Relaxed structures from a DFT study of the aqueous cleavage of the Si-Si bond of SiH(OH)-SiH2 in the ring SiH(OH)(SiH2)4 (a cluster model of amorphous silicon) by OH⁻; 3 further explicit waters

They can include metastable forms and fragments. Learned potentials proposed many of the starting structures.

The reactants' complex (17 H, 5 O and 5 Si atoms, charge -1, singlet), relaxed in B3LYP-D4 in a continuum of water:
27
pbc="F F F"
O -0.381 0.253 -1.222
Si 0.938 1.121 -0.863
Si 2.751 -0.303 -0.332
Si 1.96 -1.278 1.657
Si 1.092 0.567 2.85
Si 0.693 2.231 1.217
O -4.079 -0.344 -0.995
O -1.922 -0.442 0.808
O -2.347 0.93 -2.814
O -0.155 -2.333 -1.786
H -3.565 0.093 -1.711
H 1.309 2.1 -1.935
H 3.976 0.484 -0.002
H 3.121 -1.309 -1.367
H 0.853 -2.222 1.331
H 2.98 -2.032 2.438
H -0.133 0.203 3.613
H 2.107 1.036 3.838
H -0.641 2.869 1.408
H 1.724 3.298 1.39
H -3.409 -0.461 -0.286
H -1.303 -0.191 0.057
H -1.614 -1.311 1.103
H -1.551 0.695 -2.241
H -2.207 0.454 -3.646
H -0.227 -1.357 -1.574
H 0.031 -2.752 -0.934

The products' complex (17 H, 5 O and 5 Si atoms, charge -1, singlet), relaxed in B3LYP-D4 in a continuum of water:
27
pbc="F F F"
O 0.164 1.47 -1.05
Si -0.301 0.423 -2.167
Si -1.202 -1.511 -1.141
Si 0.085 -2.169 0.709
Si -0.047 -0.543 2.401
Si -2.226 0.322 2.511
O -1.306 3.494 -0.248
O 0.921 -0.078 -3.19
O 3.164 -0.853 -1.788
O 2.612 1.261 -0.18
H -2.547 1.072 1.269
H -1.31 0.987 -3.118
H -2.571 -1.255 -0.598
H -1.337 -2.672 -2.073
H -0.424 -3.447 1.286
H 1.509 -2.398 0.331
H 0.901 0.575 2.148
H 0.304 -1.135 3.723
H -2.389 1.243 3.668
H -3.211 -0.784 2.654
H -0.761 2.706 -0.558
H -2.011 3.105 0.289
H 1.733 -0.43 -2.747
H 2.991 -1.672 -1.299
H 3.047 -0.127 -1.119
H 2.564 1.058 0.765
H 1.646 1.358 -0.479

An intermediate (17 H, 5 O and 5 Si atoms, charge -1, singlet), relaxed in B3LYP-D4 in a continuum of water:
27
pbc="F F F"
O -0.61 1.844 -0.92
Si -0.728 0.629 -2.049
Si -2.154 -1.092 -1.309
Si -1.117 -2.65 0.113
Si -0.4 -1.671 2.14
Si -1.021 0.604 2.146
O 2.205 1.306 1.041
O 0.749 0.035 -2.475
O 2.438 -0.861 -0.598
O 1.783 3.244 -0.916
H -0.654 1.57 0.049
H -1.234 1.285 -3.28
H -3.345 -0.502 -0.634
H -2.657 -1.795 -2.528
H -2.095 -3.752 0.358
H 0.01 -3.26 -0.653
H 1.09 -1.831 2.153
H -0.875 -2.593 3.225
H -0.777 0.95 3.606
H -2.524 0.401 2.205
H 2.187 2.047 0.39
H 1.262 1.222 1.306
H 1.332 -0.375 -1.778
H 2.208 -1.655 -0.091
H 2.391 -0.113 0.054
H 1.665 4.144 -0.576
H 0.873 2.87 -0.978
